Relaxed structures: Al0.0625Ga0.9375As0.5625Sb0.4375/In0.5Al0.1875Ga0.3125As on In0.375Al0.625As(001)

Each layer is strained to the substrate's lattice, and an alloy is one quasirandom cell.

Bulk Al0.0625Ga0.9375As0.5625Sb0.4375, strained in its (001) plane (1 Al, 9 As, 15 Ga and 7 Sb atoms), relaxed in r2SCAN+rVV10:
32
Lattice="8.235 0 0 0 8.235 0 0 0 11.7528" pbc="T T T"
Ga 4.204 4.006 0.709
Ga 4.124 0.092 0.832
Ga 8.128 4.119 0.807
Al 8.233 0.007 0.966
Sb 2.082 4.092 2.245
As 2.101 0.038 2.262
As 6.137 0.025 2.264
As 6.134 4.083 2.253
Ga 6.073 6.186 3.609
Ga 6.164 2.036 3.7
Ga 2.171 6.282 3.674
Ga 2.064 1.963 3.772
As 4.129 2.02 5.119
As 8.22 1.998 5.114
As 4.136 6.225 5.118
Sb 8.227 6.211 5.122
Ga 4.118 4.121 6.408
Ga 0.003 3.996 6.507
Ga 4.131 0.012 6.583
Ga 8.226 0.099 6.681
As 2.091 0.042 8.034
As 6.146 0.043 8.021
Sb 2.095 4.088 8.031
Sb 6.144 4.088 8.029
Ga 6.176 6.293 9.434
Ga 6.071 1.952 9.549
Ga 2.06 6.275 9.464
Ga 2.167 1.971 9.575
As 4.137 2 11.047
Sb 8.219 2.01 11.042
Sb 4.135 6.213 11.035
Sb 8.217 6.234 11.039

Bulk In0.5Al0.1875Ga0.3125As, strained in its (001) plane (3 Al, 16 As, 5 Ga and 8 In atoms), relaxed in r2SCAN+rVV10:
32
Lattice="8.235 0 0 0 8.235 0 0 0 11.8265" pbc="T T T"
Ga 4.156 4.152 0.682
In 8.198 4.153 0.682
In 4.154 8.198 0.689
In 8.192 8.196 0.685
As 2.166 4.118 2.097
As 2.054 0.002 2.217
As 6.068 4.228 2.217
As 6.175 8.126 2.338
In 2.1 2.099 3.748
In 6.141 2.096 3.748
In 2.097 6.138 3.749
Al 6.141 6.14 3.752
As 8.131 6.065 5.175
As 0.003 2.164 5.287
As 4.226 6.174 5.289
As 4.121 2.055 5.398
Ga 4.147 4.145 6.708
Ga 8.201 4.149 6.697
Ga 4.153 8.202 6.719
In 8.203 8.201 6.705
As 2.056 4.225 8.027
As 6.174 4.127 8.133
As 2.164 8.129 8.135
As 6.072 0.002 8.242
In 2.091 2.094 9.555
Ga 6.137 2.099 9.56
Al 2.094 6.142 9.551
Al 6.146 6.149 9.561
As 0.002 6.175 10.853
As 8.125 2.056 10.969
As 4.121 6.068 10.971
As 4.223 2.161 11.085

A superlattice of the two layers (6 Al, 39 As, 28 Ga, 14 In and 9 Sb atoms), relaxed in r2SCAN:
96
Lattice="8.235 0 0 0 8.235 0 0 0 35.3739" pbc="T T T"
Ga 4.223 4.107 0.819
Ga 8.126 4.135 0.836
Al 8.215 8.216 0.842
Ga 4.14 0.005 0.855
As 6.173 0.004 2.246
As 2.065 8.231 2.21
Sb 2.069 4.124 2.28
As 6.162 4.1 2.314
Ga 6.108 6.203 3.637
Ga 2.061 1.94 3.725
Ga 6.172 2.015 3.69
Ga 2.146 6.3 3.702
As 4.122 2.004 5.093
As 8.229 1.981 5.101
As 4.138 6.234 5.109
Sb 8.23 6.215 5.167
Ga 4.116 4.114 6.387
Ga 0.006 3.975 6.502
Ga 4.129 0.012 6.58
Ga 8.227 0.106 6.694
As 2.093 0.044 8.03
As 6.143 0.048 8.018
Sb 2.096 4.084 8.026
Sb 6.143 4.082 8.02
Ga 6.177 6.296 9.428
Ga 6.074 1.948 9.547
Ga 2.056 6.28 9.455
Ga 2.166 1.966 9.568
As 4.135 1.987 11.027
Sb 8.223 1.992 11.043
Sb 4.131 6.22 11.022
Sb 8.218 6.252 11.043
Ga 4.194 3.997 12.417
Ga 8.127 4.117 12.528
Ga 4.119 0.096 12.583
Al 0.004 0.011 12.757
As 6.122 4.078 13.94
As 6.114 0.033 14.033
Sb 2.084 4.082 13.952
As 2.126 0.052 14.059
Ga 6.048 6.148 15.316
Ga 6.147 2.08 15.437
Ga 2.211 6.243 15.406
Ga 2.079 2.012 15.557
Sb 8.222 6.185 16.748
As 8.192 2.044 16.83
As 4.155 2.133 16.913
As 4.154 6.104 16.875
Ga 4.139 4.128 18.359
In 4.165 8.224 18.425
In 8.175 0.052 18.5
In 8.212 4.06 18.47
As 2.191 4.106 19.845
As 6.04 4.2 19.934
As 2.073 0.018 19.971
As 6.148 8.155 20.115
In 2.126 2.102 21.512
In 6.116 2.113 21.524
In 2.096 6.14 21.482
Al 6.134 6.127 21.471
As 8.123 6.061 22.9
As 0.005 2.17 23.025
As 4.226 6.17 23.022
As 4.119 2.059 23.18
Ga 8.198 4.152 24.436
In 8.2 8.199 24.435
Ga 4.145 4.157 24.459
Ga 4.155 8.192 24.467
As 2.052 4.231 25.766
As 6.173 4.132 25.876
As 2.161 8.128 25.874
As 6.074 0.002 25.985
In 2.091 2.1 27.291
Ga 6.135 2.104 27.303
Al 2.094 6.14 27.287
Al 6.145 6.15 27.303
As 0.005 6.17 28.577
As 8.127 2.062 28.706
As 4.118 6.06 28.711
As 4.219 2.171 28.83
In 8.198 4.161 30.24
In 4.141 8.197 30.239
In 8.204 8.188 30.224
Ga 4.159 4.157 30.274
As 2.148 4.128 31.676
As 6.091 4.24 31.802
As 2.048 8.231 31.772
As 6.179 8.104 31.851
In 2.063 2.093 33.303
In 6.179 2.058 33.256
In 2.076 6.147 33.33
Al 6.158 6.172 33.326
As 4.225 6.181 34.836
As 8.125 6.169 34.804
As 4.144 2.049 34.863
As 8.215 2.063 34.882
